Relaxed crystal structures

BaPd3Au2 (P6/mmm), relaxed in r2SCAN:
{"group": "P6/mmm", "cell": {"a": 5.671, "c": 4.42}, "sites": [["Ba", "1a", 0, 0, 0], ["Pd", "3g", 0.5, 0, 0.5], ["Au", "2c", "1/3", "2/3", 0]]}

LaPd2Ga3 (P6/mmm), relaxed in PBEsol:
{"group": "P6/mmm", "cell": {"a": 5.394, "c": 4.267}, "sites": [["La", "1a", 0, 0, 0], ["Pd", "2c", "1/3", "2/3", 0], ["Ga", "3g", 0.5, 0, 0.5]]}

CePd2Zn3 (P6/mmm), relaxed in r2SCAN:
{"group": "P6/mmm", "cell": {"a": 5.354, "c": 4.284}, "sites": [["Ce", "1a", 0, 0, 0], ["Pd", "2c", "1/3", "2/3", 0], ["Zn", "3g", 0.5, 0, 0.5]]}

CePd2Ga3 (P6/mmm), relaxed in r2SCAN:
{"group": "P6/mmm", "cell": {"a": 5.382, "c": 4.29}, "sites": [["Ce", "1a", 0, 0, 0], ["Pd", "2c", "1/3", "2/3", 0], ["Ga", "3g", 0.5, 0, 0.5]]}

CePd2Al3 (P6/mmm), relaxed in r2SCAN:
{"group": "P6/mmm", "cell": {"a": 5.443, "c": 4.237}, "sites": [["Ce", "1a", 0, 0, 0], ["Pd", "2c", "1/3", "2/3", 0], ["Al", "3g", 0.5, 0, 0.5]]}

SmPd2Ga3 (P6/mmm), relaxed in r2SCAN:
{"group": "P6/mmm", "cell": {"a": 5.351, "c": 4.253}, "sites": [["Sm", "1a", 0, 0, 0], ["Pd", "2c", "1/3", "2/3", 0], ["Ga", "3g", 0.5, 0, 0.5]]}
